Relaxed point defects in Cu2ZnSiTe3S (Cm)

Each is one defect in a periodic cell, named by the atoms that it adds and removes. Nearby atoms may have rearranged, and its site needn't be the most stable one. Unless it was free, the lattice is the bulk crystal's, which may come from another functional.

Cu in place of one Zn atom (Cu13S6Si6Te18Zn5, charge -3), loosely relaxed in r2SCAN:
48
Lattice="-3.9901 -8.2367 5.7611 3.9901 -8.2367 -5.7611 8.2353 -4.1183 5.7612" pbc="T T T"
S 3.984 -8.228 -4.398
Si 2.216 -8.217 -3.131
Cu 5.883 -8.232 -3.052
Te 2.04 -10.234 -1.582
Te 2.039 -6.236 -1.553
Te 6.097 -10.292 -1.479
Cu 8.214 -10.056 -0.031
Cu 4.045 -14.213 0.073
Cu 4.037 -10.48 0.051
Cu 4.028 -6.032 0.086
Te 0.326 -12.352 1.214
Te 8.35 -12.344 1.164
S 8.632 -8.223 1.229
Te 0.151 -4.114 1.219
Te 4.172 -16.481 1.295
Te 3.799 -8.267 1.313
S -0.246 -8.223 1.298
S 4.069 -12.353 1.381
S 3.948 -4.137 1.388
Si 6.477 -8.208 2.182
Si 6.334 -16.477 2.614
Zn 1.679 -8.258 2.642
Zn 6.123 -12.271 2.674
Zn 5.997 -4.192 2.689
Si 2.345 -12.402 2.757
Si 2.219 -4.089 2.765
Te 6.243 -14.462 4.147
Te 6.179 -10.14 4.118
Te 6.199 -6.313 4.14
Te 6.239 -18.482 4.159
Te -1.953 -6.238 4.2
Te 2.1 -14.424 4.294
Te 2.051 -10.377 4.269
Te -1.97 -10.217 4.251
Te 2.056 -6.129 4.266
Cu 4.215 -14.643 5.709
Cu 8.233 -14.202 5.743
Cu 8.144 -10.481 5.689
Cu 4.164 -10.078 5.7
Cu 4.177 -6.393 5.705
Cu 8.232 -18.761 5.758
Cu 8.151 -5.937 5.754
Cu 0.039 -10.512 5.852
Te 4.23 -12.365 6.934
S 4.1 -8.239 7.041
Zn 6.38 -16.468 8.432
Si 6.292 -12.37 8.414
Zn 6.093 -8.219 8.384

Cu in place of one Zn atom (Cu25S12Si12Te36Zn11, charge -1), relaxed in r2SCAN:
96
Lattice="-12.3105 0 -5.7612 0.1701 -8.2367 11.5222 0.1701 8.2367 11.5222" pbc="T T T"
Cu -10.393 -0.006 -3.117
Te -10.18 -2.056 -1.572
Te -10.181 2.054 -1.578
Cu -12.19 -2.295 -0.02
Cu -8.169 -1.842 -0.018
Cu -8.172 1.837 -0.016
Cu -12.187 2.293 -0.021
Te -12.059 -0.002 1.19
Te -3.916 -0.003 1.204
S -8.205 -0.003 1.337
S -0.026 -0.001 1.358
Si -1.773 0.002 2.635
Zn -10.25 -4.126 2.673
Si -9.958 0.001 2.657
Zn -6.182 -0.005 2.658
Zn -10.25 4.125 2.671
Te -10.101 -6.242 4.239
Te -6.023 -2.124 4.229
Te -10.097 -1.991 4.225
Te -1.934 -1.98 4.223
Te -10.096 1.995 4.228
Te -1.934 1.985 4.227
Te -6.024 2.125 4.221
Te -10.101 6.246 4.234
Cu -8.071 -5.988 5.799
Cu -8.068 -2.284 5.769
Cu -12.134 -1.851 5.776
Cu -3.978 -1.833 5.752
Cu -3.983 1.829 5.751
Cu -8.063 2.282 5.768
Cu -8.076 5.987 5.799
Te -11.973 -4.122 6.98
Te -3.829 -4.113 6.96
Te -7.894 -0.001 6.964
Te -11.974 4.118 6.98
Te -3.83 4.11 6.96
S -8.129 -4.122 7.113
S 0.037 -4.119 7.105
S -4.031 -0.002 7.109
S -8.13 4.119 7.111
S 0.035 4.116 7.103
Zn -6.105 -4.139 8.432
Si -1.72 -4.122 8.422
Zn -10.167 0 8.444
Si -5.79 0.001 8.427
Zn -1.996 -0.002 8.433
Zn -6.107 4.136 8.43
Si -1.721 4.125 8.421
Si -9.872 -4.157 8.467
Si -9.873 4.159 8.464
Te -5.937 -6.249 9.987
Te -1.861 -6.105 9.991
Te -10.013 -2.121 9.989
Te -1.855 -2.127 9.992
Te -5.934 -1.998 9.983
Te -5.933 2.002 9.987
Te -10.014 2.127 9.984
Te -1.858 2.129 9.986
Te -1.859 6.109 9.997
Te -5.938 6.252 9.981
Cu 0.159 -6.402 11.544
Cu -3.909 -5.962 11.524
Cu -3.903 -2.281 11.526
Cu -7.98 -1.843 11.525
Cu -7.984 1.839 11.524
Cu 0.171 1.848 11.535
Cu -12.052 2.273 11.53
Cu -3.9 2.278 11.526
Cu -3.914 5.957 11.523
Cu 0.165 6.399 11.545
Te -7.813 -4.126 12.719
Te -11.899 0 12.74
Te -3.748 -0.002 12.736
Te -7.814 4.123 12.719
S -3.952 -4.121 12.868
S -8.033 -0.002 12.869
S 0.119 -0.001 12.867
S -3.952 4.118 12.869
Si -5.71 -4.107 14.189
Zn -1.93 -4.129 14.203
Si -9.788 0.002 14.196
Zn -6.021 -0.003 14.217
Si -1.635 0.002 14.189
Si -5.712 4.11 14.189
Zn -1.931 4.128 14.205
Te -1.78 -1.991 15.749
Te -5.863 -2.121 15.771
Te -1.778 1.995 15.756
Te -5.866 2.125 15.764
Cu 0.253 -2.274 17.291
Cu -3.823 -1.841 17.291
Cu -3.828 1.839 17.29
Te -7.777 -0.001 18.542
S -3.861 -0.001 18.631
Si -5.651 0.002 19.917
Zn -1.86 0 19.971

Cu in place of one Zn atom (Cu25S12Si12Te36Zn11, atomic moments summing to 0.8 μB), relaxed in r2SCAN:
96
Lattice="-12.3105 0 -5.7612 0.1701 -8.2367 11.5222 0.1701 8.2367 11.5222" pbc="T T T"
Cu -10.388 -0.01 -3.132
Te -10.178 -2.056 -1.581
Te -10.183 2.051 -1.595
Cu -12.184 -2.297 -0.025
Cu -8.166 -1.843 -0.015
Cu -8.171 1.839 -0.021
Cu -12.176 2.293 -0.029
Te -12.056 -0.003 1.188
Te -3.914 0.001 1.209
S -8.207 0 1.332
S -0.025 0.002 1.354
Si -1.769 -0.001 2.643
Zn -10.256 -4.121 2.668
Si -9.96 0.002 2.662
Zn -6.182 -0.009 2.666
Zn -10.258 4.121 2.667
Te -10.113 -6.241 4.233
Te -6.021 -2.128 4.23
Te -10.097 -1.991 4.224
Te -1.931 -1.981 4.227
Te -10.094 1.999 4.229
Te -1.931 1.989 4.225
Te -6.02 2.125 4.221
Te -10.111 6.245 4.231
Cu -8.077 -5.98 5.782
Cu -8.07 -2.284 5.764
Cu -12.137 -1.848 5.772
Cu -3.977 -1.834 5.752
Cu -3.978 1.833 5.752
Cu -8.062 2.28 5.765
Cu -8.08 5.98 5.786
Te -11.981 -4.122 6.971
Te -3.83 -4.119 6.955
Te -7.897 -0.003 6.961
Te -11.975 4.12 6.979
Te -3.832 4.117 6.958
S -8.133 -4.124 7.104
S 0.033 -4.121 7.1
S -4.03 -0.001 7.107
S -8.124 4.12 7.106
S 0.031 4.116 7.098
Zn -6.107 -4.117 8.416
Si -1.723 -4.115 8.417
Zn -10.171 0.001 8.436
Si -5.792 0.002 8.422
Zn -1.996 -0.005 8.432
Zn -6.104 4.111 8.426
Si -1.722 4.115 8.419
Si -9.877 -4.145 8.451
Si -9.867 4.147 8.457
Te -5.947 -6.242 9.969
Te -1.873 -6.108 9.985
Te -10.02 -2.122 9.986
Te -1.858 -2.128 9.992
Te -5.94 -1.995 9.979
Te -5.938 1.994 9.989
Te -10.016 2.124 9.982
Te -1.86 2.129 9.987
Te -1.869 6.109 9.994
Te -5.944 6.244 9.976
Cu 0.15 -6.406 11.535
Cu -3.92 -5.964 11.516
Cu -3.91 -2.282 11.519
Cu -7.986 -1.841 11.515
Cu -7.989 1.836 11.52
Cu 0.168 1.848 11.533
Cu -3.905 2.279 11.523
Cu -3.919 5.963 11.524
Cu 0.161 6.405 11.54
Te -7.829 -4.122 12.711
Te -11.905 -0.003 12.732
Te -3.748 -0.003 12.722
Te -7.82 4.116 12.719
S -3.963 -4.123 12.859
S -8.04 -0.005 12.864
S 0.116 -0.001 12.865
S -3.956 4.119 12.866
Si -5.719 -4.114 14.179
Zn -1.941 -4.125 14.192
Si -9.794 0.004 14.186
Zn -6.019 0 14.193
Si -1.64 0.004 14.182
Si -5.716 4.111 14.185
Zn -1.935 4.124 14.201
Te -1.788 -1.994 15.742
Te -5.874 -2.123 15.753
Te -1.785 1.995 15.751
Te -5.871 2.12 15.754
Cu 0.245 -2.275 17.284
Cu -3.833 -1.841 17.276
Cu -3.834 1.836 17.281
Cu 0.253 2.273 17.284
Te -7.78 0 18.526
S -3.869 -0.006 18.621
Si -5.653 -0.001 19.906
Zn -1.864 0 19.958
